Relaxed structures from a DFT study of interstitial C near the interface of SiO2 on the polar faces of 4H-SiC

They can include metastable forms and reference structures, such as a clean host or a free molecule. Learned potentials proposed many of the starting structures, and made any amorphous part.

A periodic cell (C92H8O63Si120, charge +1, net moment 1 μB), relaxed in r2SCAN:
283
Lattice="11.0972 0 0 -0.4268 11.089 0 -0.8096 0.6209 25.9901" pbc="T T T"
C 4.076 4.659 0.493
C 4.944 1.66 0.648
C 3.19 7.649 0.619
C 7.978 1.061 0.729
C 0.99 5.323 0.72
C 6.177 6.886 0.689
C 8.296 9.047 0.697
C 10.868 0.134 0.757
C 1.903 2.406 0.753
C 10.03 3.074 0.778
C 7.052 3.913 0.765
C 9.203 6.089 0.809
C 0.203 8.312 0.794
C 5.32 9.84 0.778
C 2.335 10.583 0.75
Si 3.641 2.925 1.226
Si 2.772 5.878 1.157
Si 6.614 2.199 1.335
Si 5.757 5.154 1.277
Si 7.873 7.343 1.343
Si 4.897 8.108 1.321
Si 1.916 8.842 1.332
Si 7.053 10.343 1.259
Si 1.478 0.685 1.368
Si 0.623 3.602 1.373
Si 8.757 4.341 1.38
Si -0.205 6.609 1.425
Si 10.004 9.521 1.368
Si 4.05 11.067 1.353
Si 9.652 1.387 1.485
C 2.773 5.871 3.116
C 6.619 2.179 3.226
C 3.642 2.928 3.156
C 5.752 5.139 3.183
C 7.9 7.345 3.228
C 4.902 8.098 3.208
C 1.929 8.832 3.224
C 7.059 10.337 3.183
C 4.058 11.063 3.235
C 1.492 0.695 3.252
C 9.627 1.414 3.322
C 0.641 3.636 3.255
C 8.76 4.384 3.255
C -0.197 6.599 3.282
C 10.026 9.546 3.252
Si 6.196 0.456 3.845
Si 3.209 1.207 3.843
Si 5.334 3.416 3.827
Si 2.363 4.156 3.808
Si 7.462 5.621 3.843
Si 4.472 6.367 3.809
Si 1.522 7.1 3.841
Si 6.617 8.597 3.823
Si 0.236 1.923 3.909
Si 8.326 2.66 3.875
Si 10.47 4.872 3.881
Si 9.607 7.831 3.879
Si 3.631 9.333 3.852
Si 0.645 10.053 3.869
Si 8.753 10.777 3.885
C 6.202 0.449 5.743
C 5.342 3.414 5.732
C 2.368 4.161 5.724
C 7.47 5.626 5.741
C 4.481 6.371 5.719
C 1.522 7.106 5.744
C 6.619 8.595 5.728
C 3.213 1.205 5.751
C 0.233 1.929 5.789
C 8.333 2.664 5.758
C 10.473 4.882 5.766
C 9.614 7.838 5.768
C 3.637 9.334 5.753
C 0.653 10.06 5.77
C 8.759 10.786 5.77
Si 1.513 0.701 6.392
Si 9.612 1.427 6.374
Si 6.623 2.174 6.351
Si 3.638 2.931 6.363
Si 0.67 3.662 6.372
Si 8.759 4.394 6.362
Si 5.758 5.144 6.351
Si 2.791 5.877 6.374
Si -0.186 6.611 6.366
Si 7.893 7.358 6.355
Si 4.913 8.093 6.354
Si 1.939 8.83 6.381
Si 10.043 9.563 6.391
Si 7.051 10.308 6.374
Si 4.068 11.058 6.371
C 6.629 2.173 8.234
C 8.768 4.397 8.246
C 5.758 5.15 8.245
C 7.893 7.368 8.24
C 1.514 0.707 8.292
C 9.615 1.426 8.255
C 3.639 2.933 8.263
C 0.678 3.664 8.259
C 2.791 5.881 8.284
C -0.177 6.62 8.251
C 4.918 8.091 8.255
C 1.944 8.834 8.283
C 10.051 9.57 8.284
C 7.06 10.314 8.269
C 4.074 11.06 8.281
Si 10.073 3.144 8.845
Si 7.031 3.903 8.826
Si 9.197 6.154 8.825
Si -0.2 0.212 8.908
Si 7.91 0.954 8.893
Si 4.927 1.72 8.874
Si 1.944 2.438 8.917
Si 4.065 4.647 8.914
Si 1.085 5.382 8.91
Si 6.195 6.868 8.892
Si 3.223 7.603 8.918
Si 0.237 8.338 8.906
Si 8.339 9.079 8.896
Si 5.361 9.804 8.876
Si 2.362 10.559 8.904
C 10.083 3.132 10.713
C 7.027 3.903 10.684
C 9.197 6.165 10.679
C 7.913 0.958 10.812
C 4.938 1.747 10.778
C 1.943 2.447 10.838
C 4.068 4.645 10.836
C 1.081 5.378 10.829
C 6.191 6.875 10.807
C 3.227 7.604 10.842
C 0.245 8.338 10.809
C 8.347 9.079 10.801
C 5.376 9.802 10.778
C 2.377 10.571 10.823
C -0.623 11.311 10.812
Si 8.772 4.401 11.102
Si 4.122 11.091 11.244
Si 1.512 0.726 11.434
Si 9.618 1.461 11.443
Si 6.656 2.219 11.414
Si 5.801 5.132 11.4
Si -0.224 6.601 11.401
Si 7.914 7.338 11.398
Si 10.062 9.579 11.41
Si 7.078 10.31 11.42
Si 3.636 2.93 11.495
Si 0.632 3.655 11.461
Si 2.792 5.874 11.465
Si 4.921 8.106 11.49
Si 1.948 8.834 11.453
C 8.771 4.39 12.829
C 4.391 11.144 13.05
C 1.456 0.726 13.308
C 5.84 5.103 13.291
C -0.273 6.563 13.308
C 7.921 7.307 13.302
C 10.067 9.585 13.291
C 7.108 10.286 13.326
C 9.58 1.48 13.419
C 6.682 2.244 13.37
C 0.577 3.649 13.425
C 2.8 5.877 13.377
C 1.883 8.801 13.351
C 3.614 2.932 13.487
C 4.924 8.087 13.482
Si 7.662 5.473 13.817
Si 8.402 2.937 13.883
Si 10.219 4.83 13.868
Si 1.414 7.056 13.935
Si 9.618 7.846 13.872
Si 0.646 10.083 13.941
Si 8.797 10.793 13.949
Si 6.412 0.514 13.953
Si 0.175 1.912 14.021
Si 5.38 3.434 13.991
Si 4.573 6.296 13.964
Si 6.687 8.55 14
Si 2.255 4.221 14.061
C 3.578 10.839 14.06
Si 2.987 1.314 14.185
Si 3.478 8.999 14.306
C 8.749 4.44 15.162
H 1.264 7.085 15.386
O 6.037 0.441 15.531
O 9.567 7.975 15.504
O 5.546 3.616 15.621
O 4.75 6.124 15.596
O 7.013 8.593 15.627
O 0.762 10.286 15.58
O 8.766 10.536 15.584
O 0.232 1.635 15.686
O 1.97 4.468 15.671
O 2.725 1.423 15.792
O 3.214 8.618 15.842
H 8.729 4.466 16.249
Si 8.512 9.026 16.17
Si 1.4 0.636 16.343
Si 5.158 4.879 16.569
Si 6.172 0.681 17.137
H 10.279 1.743 17.089
Si 2.342 4.991 17.167
O 7.425 1.675 17.327
O 2.297 6.597 17.318
Si 2.961 8.066 17.348
O 3.849 4.473 17.427
O 4.849 1.415 17.724
O 6.229 5.279 17.699
O 8.761 8.961 17.737
O 5.93 10.296 17.797
O 1.156 11.483 17.915
O 9.976 1.521 17.982
O 4.436 8.029 17.987
O 1.983 9.034 18.185
O 1.438 4.339 18.329
Si 8.551 2.118 18.409
O 8.643 3.745 18.489
O 8.937 6.458 18.701
Si 5.525 8.989 18.689
O 6.772 8.031 19.034
Si 8.386 7.965 18.961
Si 1.428 10.304 19.029
Si 4.568 2.155 19.154
Si 5.876 4.991 19.299
O 3.011 2.511 19.362
O 5.511 3.421 19.398
Si 8.693 5.041 19.473
Si 1.86 3.577 19.711
O 0.011 10.04 19.726
O 8.114 1.433 19.804
H 4.81 5.846 19.808
O 4.881 9.515 20.057
O 7.232 5.199 20.16
O 2.507 10.639 20.209
O 5.023 1.089 20.266
O 0.53 2.862 20.293
O 9.022 8.559 20.307
O 9.833 4.805 20.583
Si 4.061 10.73 20.712
O 2.389 4.618 20.866
Si 10.037 9.681 20.877
Si 8.621 1.16 21.311
Si -0.53 3.559 21.323
O 9.184 10.966 21.356
O 1.051 6.703 21.746
O 9.47 2.471 21.757
O -0.255 9.03 22.118
O 7.306 0.939 22.234
Si 1.632 5.243 22.17
O 4.485 10.671 22.27
O 0.382 4.227 22.508
Si 0.205 7.637 22.767
Si 5.599 11.522 23.103
O 9.976 6.792 23.197
O 2.534 5.508 23.489
O 5.217 1.578 23.862
O 1.168 7.918 24.044
O 8.835 4.478 24.097
O 4.128 3.722 24.221
O 9.792 2.059 24.319
O 5.086 6.015 24.296
O 3.956 8.212 24.261
O 6.702 8.26 24.27
O 2.393 10.137 24.324
O 8.713 10.407 24.327
O 6.157 10.656 24.331
O 0.009 11.251 24.327
O 2.62 1.614 24.368
Si 9.601 5.887 24.473
Si 3.687 5.198 24.592
Si 4.072 2.232 24.76
Si 5.339 7.535 24.808
Si 2.459 8.583 24.758
Si 7.333 9.685 24.835
Si 1.508 11.341 24.897
Si 9.646 11.649 24.883
Si 8.813 3.141 25.042
O 7.466 2.154 25.32
O -0.078 5.678 25.282
O 8.57 6.789 25.352
H 1.012 3.039 25.647
H 6.276 4.522 25.66
H -0.625 8.887 25.689
H 4.476 10.472 25.677

A periodic cell (C92H8O63Si120, charge +2), relaxed in r2SCAN:
283
Lattice="11.0972 0 0 -0.4268 11.089 0 -0.8096 0.6209 25.9901" pbc="T T T"
C 4.062 4.633 0.493
C 4.927 1.633 0.636
C 3.172 7.621 0.615
C 7.959 1.035 0.72
C 1.885 2.378 0.744
C 0.972 5.297 0.712
C 6.159 6.86 0.687
C 8.277 9.021 0.691
C 2.317 10.555 0.742
C 10.85 0.106 0.751
C 10.012 3.046 0.771
C 7.032 3.885 0.763
C 9.183 6.061 0.802
C 0.183 8.284 0.788
C 5.301 9.812 0.77
Si 2.754 5.849 1.149
Si 3.623 2.897 1.214
Si 7.033 10.316 1.247
Si 6.594 2.17 1.326
Si 5.739 5.127 1.274
Si 7.854 7.316 1.334
Si 4.878 8.081 1.313
Si 1.896 8.813 1.321
Si 4.031 11.039 1.341
Si 1.458 0.656 1.357
Si 0.604 3.575 1.362
Si 8.737 4.312 1.371
Si -0.226 6.58 1.415
Si 9.983 9.494 1.358
Si 9.632 1.359 1.475
C 2.749 5.839 3.112
C 1.467 0.665 3.245
C 6.593 2.147 3.221
C 3.618 2.895 3.15
C 0.617 3.606 3.248
C 5.728 5.107 3.182
C 7.875 7.314 3.223
C 4.877 8.067 3.204
C 1.903 8.801 3.217
C 9.999 9.517 3.245
C 7.033 10.307 3.177
C 4.033 11.032 3.227
C 9.6 1.384 3.316
C 8.734 4.352 3.25
C -0.223 6.567 3.275
Si 6.17 0.425 3.836
Si 3.183 1.176 3.832
Si 5.308 3.383 3.819
Si 2.338 4.122 3.798
Si 7.437 5.59 3.834
Si 4.447 6.335 3.799
Si 1.496 7.067 3.827
Si 6.591 8.567 3.812
Si 3.605 9.303 3.839
Si 0.208 1.893 3.896
Si 8.297 2.628 3.868
Si 10.443 4.84 3.87
Si 9.581 7.8 3.867
Si 0.617 10.023 3.855
Si 8.726 10.747 3.873
C 6.168 0.414 5.741
C 3.182 1.171 5.748
C 5.311 3.377 5.731
C 2.34 4.122 5.723
C 7.441 5.593 5.736
C 4.452 6.337 5.714
C 1.491 7.068 5.733
C 6.589 8.562 5.722
C 3.605 9.3 5.746
C 0.197 1.897 5.78
C 8.295 2.629 5.759
C 10.44 4.846 5.758
C 9.584 7.806 5.759
C 0.62 10.028 5.761
C 8.725 10.754 5.764
Si 5.729 5.107 6.338
Si -0.219 6.575 6.349
Si 7.864 7.326 6.34
Si 4.884 8.059 6.337
Si 1.476 0.669 6.373
Si 9.578 1.394 6.364
Si 6.585 2.136 6.351
Si 3.611 2.892 6.36
Si 0.637 3.627 6.359
Si 8.726 4.359 6.352
Si 2.76 5.841 6.358
Si 1.903 8.792 6.357
Si 10.009 9.53 6.376
Si 7.018 10.275 6.363
Si 4.035 11.023 6.358
C 8.728 4.358 8.244
C 5.726 5.109 8.236
C -0.217 6.58 8.237
C 7.861 7.335 8.229
C 4.885 8.054 8.247
C 1.471 0.677 8.277
C 9.576 1.393 8.252
C 6.581 2.127 8.251
C 3.61 2.888 8.279
C 0.641 3.629 8.252
C 2.756 5.841 8.272
C 1.9 8.79 8.263
C 10.01 9.539 8.276
C 7.021 10.281 8.268
C 4.031 11.017 8.286
Si 10.036 3.11 8.837
Si 6.993 3.859 8.822
Si 9.158 6.116 8.81
Si 7.875 0.919 8.893
Si 4.884 1.664 8.9
Si 1.905 2.406 8.905
Si 4.033 4.613 8.9
Si 1.048 5.348 8.893
Si 6.168 6.826 8.866
Si 3.185 7.564 8.889
Si 0.188 8.298 8.879
Si 8.299 9.047 8.888
Si 5.327 9.766 8.858
Si 2.304 10.517 8.858
Si -0.667 11.27 8.895
C 10.046 3.102 10.71
C 6.981 3.844 10.687
C 9.152 6.126 10.668
C 7.878 0.925 10.821
C 1.904 2.419 10.831
C 4.037 4.614 10.824
C 1.045 5.349 10.818
C 6.17 6.823 10.776
C 3.188 7.571 10.815
C 0.179 8.294 10.781
C 8.296 9.056 10.802
C 5.34 9.751 10.787
C 2.283 10.512 10.774
C -0.663 11.284 10.808
C 4.875 1.643 10.883
Si 8.729 4.363 11.095
Si 4.012 10.95 11.193
Si 1.469 0.701 11.415
Si 9.586 1.435 11.442
Si 6.619 2.165 11.44
Si 0.594 3.633 11.45
Si 5.773 5.09 11.38
Si 2.754 5.848 11.445
Si -0.272 6.563 11.383
Si 7.881 7.308 11.383
Si 4.904 8.029 11.436
Si 1.87 8.777 11.395
Si 10.016 9.552 11.395
Si 7.031 10.293 11.432
Si 3.586 2.919 11.49
C 8.743 4.373 12.823
C 3.897 10.473 13.116
C 1.498 0.715 13.299
C 5.832 5.082 13.267
C -0.315 6.541 13.294
C 7.896 7.297 13.29
C 1.807 8.763 13.29
C 10.032 9.577 13.275
C 7.016 10.302 13.344
C 9.573 1.465 13.431
C 6.664 2.244 13.397
C 0.552 3.645 13.419
C 2.768 5.896 13.365
C 4.943 7.989 13.406
C 3.572 3.037 13.47
C 4.556 0.418 13.805
Si 7.644 5.465 13.81
Si 8.396 2.934 13.896
Si 10.189 4.816 13.862
Si 4.565 6.245 13.942
Si 1.356 7.043 13.917
Si 9.588 7.835 13.865
Si 0.621 10.073 13.924
Si 8.76 10.78 13.947
Si 0.186 1.901 14.013
Si 5.365 3.454 13.991
Si 6.666 8.532 13.996
Si 6.45 0.575 14.121
Si 3.003 1.436 14.126
Si 2.206 4.268 14.06
Si 3.464 8.865 14.063
C 8.729 4.437 15.163
H 1.229 7.133 15.367
O 9.534 7.959 15.495
O 5.525 3.618 15.617
O 4.782 6.133 15.568
O 6.982 8.579 15.62
O 0.704 10.245 15.563
O 8.745 10.519 15.574
O 6.243 0.412 15.689
O 2.846 1.208 15.72
O 0.337 1.661 15.672
O 1.953 4.512 15.672
O 3.284 8.845 15.664
H 8.713 4.472 16.249
Si 8.484 9.013 16.171
Si 1.438 0.583 16.31
Si 5.175 4.896 16.566
H 10.374 1.851 17.141
Si 2.37 5.11 17.14
O 2.421 6.729 17.15
Si 3.055 8.217 17.189
Si 6.266 0.764 17.276
O 7.458 1.832 17.399
O 3.851 4.53 17.407
O 6.255 5.275 17.69
O 8.735 8.965 17.733
O 4.884 1.464 17.755
O 4.541 8.197 17.79
O 1.163 11.508 17.889
O 10.021 1.553 17.988
O 6.085 10.415 17.974
O 2.075 9.128 18.083
O 1.47 4.538 18.344
Si 8.628 2.193 18.46
O 8.754 3.812 18.549
O 8.952 6.508 18.746
Si 5.559 9.056 18.704
Si 8.374 8.003 18.99
Si 1.444 10.321 18.999
O 6.758 8.049 19.076
Si 4.539 2.207 19.175
O 2.975 2.583 19.299
Si 5.881 5.031 19.3
O 5.473 3.476 19.438
Si 8.715 5.102 19.535
Si 1.863 3.683 19.69
O 0.028 9.991 19.67
O 8.168 1.474 19.827
H 4.823 5.927 19.756
O 4.784 9.505 20.026
O 0.508 2.988 20.236
O 7.229 5.228 20.168
O 2.473 10.67 20.213
O 4.967 1.126 20.284
O 8.994 8.631 20.323
O 9.813 4.893 20.688
Si 4.031 10.749 20.715
O 2.429 4.655 20.88
Si 10.068 9.707 20.867
Si 8.669 1.188 21.334
Si -0.518 3.619 21.344
O 9.269 11.022 21.356
O 1.05 6.711 21.746
O 9.503 2.51 21.773
O -0.238 9.033 22.101
O 7.342 0.935 22.237
Si 1.658 5.268 22.183
O 4.51 10.67 22.253
O 0.427 4.233 22.527
Si 0.192 7.636 22.765
Si 5.618 11.525 23.095
O 9.962 6.792 23.193
O 2.548 5.548 23.5
O 5.221 1.58 23.844
O 8.832 4.456 24.087
O 1.139 7.908 24.053
O 4.083 3.7 24.206
O 9.772 2.029 24.313
O 5.096 5.981 24.307
O 3.94 8.172 24.258
O 6.683 8.242 24.264
O 2.39 10.109 24.32
O 8.706 10.373 24.32
O 6.154 10.649 24.326
O -0.002 11.224 24.32
O 2.614 1.578 24.353
Si 9.587 5.873 24.461
Si 3.685 5.182 24.597
Si 4.06 2.209 24.743
Si 5.328 7.508 24.805
Si 2.446 8.554 24.754
Si 7.319 9.663 24.828
Si 1.498 11.31 24.886
Si 9.634 11.62 24.875
Si 8.799 3.119 25.032
O 7.448 2.135 25.314
O -0.095 5.657 25.275
O 8.547 6.761 25.345
H 0.994 3.011 25.638
H 6.256 4.495 25.658
H -0.647 8.858 25.682
H 4.456 10.442 25.668

A periodic cell (C92H8O63Si120, charge +2), relaxed in r2SCAN:
283
Lattice="11.0972 0 0 -0.4268 11.089 0 -0.8096 0.6209 25.9901" pbc="T T T"
C 4.046 4.69 0.481
C 4.924 1.692 0.649
C 3.163 7.682 0.605
C 10.842 0.175 0.746
C 7.951 1.096 0.73
C 1.879 2.442 0.746
C 0.962 5.359 0.712
C 6.152 6.919 0.678
C 8.274 9.081 0.693
C 2.311 10.622 0.74
C 10.004 3.11 0.773
C 7.026 3.949 0.759
C 9.179 6.128 0.8
C 0.18 8.35 0.785
C 5.294 9.874 0.773
Si 2.746 5.912 1.147
Si 3.618 2.959 1.219
Si 6.59 2.236 1.335
Si 5.729 5.188 1.267
Si 7.847 7.378 1.335
Si 4.871 8.142 1.311
Si 1.893 8.88 1.319
Si 7.028 10.378 1.252
Si 4.026 11.101 1.349
Si 1.452 0.723 1.358
Si 0.597 3.639 1.366
Si 8.731 4.379 1.371
Si -0.23 6.647 1.416
Si 9.98 9.561 1.358
Si 9.626 1.425 1.48
C 2.751 5.909 3.111
C 1.468 0.734 3.245
C 6.595 2.218 3.227
C 3.619 2.966 3.153
C 0.617 3.676 3.249
C 8.734 4.423 3.25
C 5.727 5.176 3.179
C 7.875 7.382 3.224
C 4.879 8.134 3.204
C 1.907 8.87 3.216
C 10.001 9.586 3.246
C 7.034 10.374 3.18
C 4.035 11.1 3.232
C 9.601 1.453 3.319
C -0.221 6.638 3.276
Si 6.174 0.495 3.841
Si 3.185 1.246 3.835
Si 5.311 3.456 3.825
Si 2.34 4.194 3.801
Si 7.437 5.659 3.838
Si 4.45 6.405 3.805
Si 1.499 7.137 3.829
Si 6.593 8.635 3.82
Si 3.609 9.37 3.844
Si 0.209 1.964 3.898
Si 8.3 2.701 3.872
Si 10.444 4.912 3.873
Si 9.582 7.87 3.87
Si 0.621 10.092 3.857
Si 8.727 10.816 3.879
C 6.181 0.491 5.744
C 3.191 1.247 5.747
C 5.321 3.456 5.737
C 2.347 4.201 5.724
C 7.449 5.666 5.743
C 4.463 6.413 5.724
C 1.5 7.143 5.736
C 6.598 8.635 5.733
C 0.204 1.973 5.779
C 8.306 2.706 5.76
C 10.447 4.923 5.762
C 9.59 7.877 5.765
C 3.617 9.373 5.75
C 0.629 10.1 5.761
C 8.732 10.826 5.77
Si 1.484 0.746 6.369
Si 9.586 1.47 6.366
Si 6.598 2.215 6.356
Si 3.619 2.971 6.361
Si 0.644 3.704 6.361
Si 8.734 4.434 6.362
Si 5.74 5.185 6.354
Si 2.771 5.919 6.366
Si -0.208 6.65 6.356
Si 7.872 7.396 6.355
Si 4.894 8.137 6.355
Si 1.916 8.866 6.363
Si 10.019 9.603 6.378
Si 7.025 10.35 6.377
Si 4.048 11.1 6.361
C -0.196 6.66 8.247
C 1.48 0.759 8.264
C 9.587 1.471 8.251
C 6.602 2.211 8.252
C 3.625 2.975 8.27
C 0.654 3.712 8.252
C 8.744 4.434 8.258
C 5.746 5.193 8.26
C 2.776 5.927 8.284
C 7.877 7.404 8.252
C 4.904 8.14 8.272
C 1.922 8.873 8.267
C 10.026 9.612 8.276
C 7.03 10.356 8.287
C 4.051 11.103 8.272
Si 10.053 3.184 8.843
Si 7.01 3.936 8.846
Si 9.185 6.187 8.829
Si 2.33 10.614 8.848
Si -0.23 0.257 8.884
Si 7.889 0.998 8.901
Si 4.901 1.75 8.892
Si 1.922 2.487 8.893
Si 4.052 4.695 8.91
Si 1.071 5.427 8.901
Si 6.179 6.912 8.903
Si 3.209 7.651 8.907
Si 0.214 8.379 8.882
Si 8.315 9.12 8.89
Si 5.325 9.859 8.899
C 10.071 3.168 10.717
C 7.007 3.924 10.723
C 9.205 6.189 10.693
C 2.316 10.637 10.725
C -0.235 0.266 10.79
C 7.895 0.997 10.836
C 4.901 1.764 10.825
C 1.926 2.502 10.811
C 4.064 4.707 10.835
C 1.086 5.426 10.826
C 6.185 6.922 10.845
C 0.222 8.383 10.796
C 8.322 9.116 10.8
C 5.323 9.876 10.838
C 3.217 7.67 10.857
Si 8.762 4.426 11.122
Si 1.919 8.935 11.348
Si 4 11.127 11.315
Si 1.469 0.779 11.364
Si 6.618 2.224 11.447
Si 0.623 3.704 11.445
Si 5.794 5.17 11.425
Si -0.205 6.646 11.407
Si 7.932 7.366 11.391
Si 10.035 9.624 11.385
Si 7.054 10.349 11.422
Si 9.605 1.502 11.456
Si 3.617 2.999 11.466
Si 2.793 5.934 11.465
Si 4.917 8.168 11.508
C 8.778 4.389 12.854
C 1.457 0.794 13.235
C 3.892 11.052 13.193
C 5.862 5.128 13.328
C -0.161 6.644 13.328
C 8.019 7.3 13.286
C 2.045 9.064 13.25
C 10.057 9.625 13.27
C 7.061 10.304 13.333
C 3.602 3.017 13.444
C 0.589 3.704 13.407
C 2.846 5.962 13.387
C 9.6 1.509 13.475
C 6.606 2.169 13.475
C 5.064 8.102 13.642
C 3.224 9.83 13.706
Si 7.692 5.487 13.837
Si 6.124 0.37 13.875
Si 3.099 1.293 13.915
Si 8.392 2.931 13.93
Si 10.25 4.873 13.874
Si 1.56 7.234 13.938
Si 9.695 7.876 13.871
Si 0.618 10.191 13.867
Si 0.234 1.966 14.019
Si 5.359 3.456 14.006
Si 2.253 4.284 14.041
Si 4.605 6.321 14.02
Si 6.831 8.522 13.966
Si 8.764 10.832 13.979
Si 4.297 9.22 15.008
C 8.774 4.478 15.183
H 1.447 7.359 15.389
O 2.996 1.049 15.542
O 9.64 7.982 15.505
O 0.729 10.247 15.508
O 5.244 10.742 15.502
O 5.5 3.605 15.642
O 7.071 8.534 15.608
O 8.758 10.499 15.603
O 0.488 1.691 15.676
O 1.965 4.467 15.655
O 4.726 6.122 15.652
Si 1.584 0.561 16.239
Si 8.555 8.98 16.188
H 8.758 4.521 16.267
O 3.529 8.659 16.259
Si 5.125 4.859 16.603
H 10.323 1.657 17.04
O 7.291 1.209 17.163
Si 2.303 4.919 17.177
Si 5.588 11.312 17.155
O 2.223 6.528 17.335
O 3.815 4.438 17.447
Si 2.976 7.914 17.62
O 4.735 1.054 17.663
O 6.19 5.263 17.733
O 9.864 1.28 17.802
O 8.682 8.808 17.757
O 1.32 11.403 17.819
O 5.782 9.891 17.874
Si 8.423 1.838 18.229
O 8.495 3.479 18.27
O 1.42 4.199 18.312
O 1.932 8.908 18.309
O 4.344 7.674 18.432
O 8.873 6.22 18.585
Si 8.416 7.739 18.957
Si 5.496 8.687 18.957
Si 1.437 10.278 19.028
Si 4.582 1.936 19.052
O 5.617 3.147 19.08
O 6.816 7.824 19.236
O 3.075 2.414 19.31
Si 5.894 4.732 19.282
Si 8.67 4.756 19.298
O 8.042 1.215 19.668
Si 1.891 3.438 19.687
O -0.016 10.122 19.678
H 4.806 5.426 19.957
O 7.271 4.879 20.112
O 5.08 0.932 20.195
O 9.233 8.29 20.218
O 2.523 10.578 20.208
O 0.619 2.624 20.262
O 9.881 4.498 20.315
O 4.914 9.37 20.275
O 2.367 4.501 20.838
Si 10.056 9.559 20.802
Si 4.056 10.643 20.773
Si 8.552 0.978 21.194
Si -0.512 3.334 21.205
O 9.021 10.716 21.249
O 9.482 2.242 21.617
O 1.018 6.596 21.709
O -0.177 8.987 22.041
O 7.247 0.87 22.15
Si 1.575 5.126 22.131
O 4.393 10.711 22.338
O 0.311 4.101 22.395
Si 0.229 7.587 22.728
Si 5.572 11.535 23.109
O 9.971 6.799 23.176
O 2.454 5.384 23.468
O 5.234 1.624 23.857
O 1.207 7.873 23.99
O 8.791 4.52 24.095
O 4.176 3.754 24.243
O 9.74 2.103 24.288
O 5.004 6.075 24.259
O 3.949 8.302 24.256
O 6.681 8.289 24.261
O 2.311 10.155 24.3
O 8.698 10.44 24.317
O 6.147 10.688 24.337
O -0.018 11.333 24.308
O 2.631 1.642 24.354
Si 9.572 5.921 24.466
Si 3.641 5.208 24.575
Si 2.436 8.611 24.741
Si 4.08 2.26 24.761
Si 5.307 7.578 24.796
Si 7.321 9.71 24.831
Si 10.04 0.612 24.868
Si 1.48 11.387 24.884
Si 8.777 3.181 25.036
O 7.437 2.189 25.323
O -0.108 5.707 25.275
O 8.554 6.839 25.342
H 0.989 3.078 25.64
H 6.245 4.553 25.654
H -0.652 8.925 25.679
H 4.448 10.504 25.671
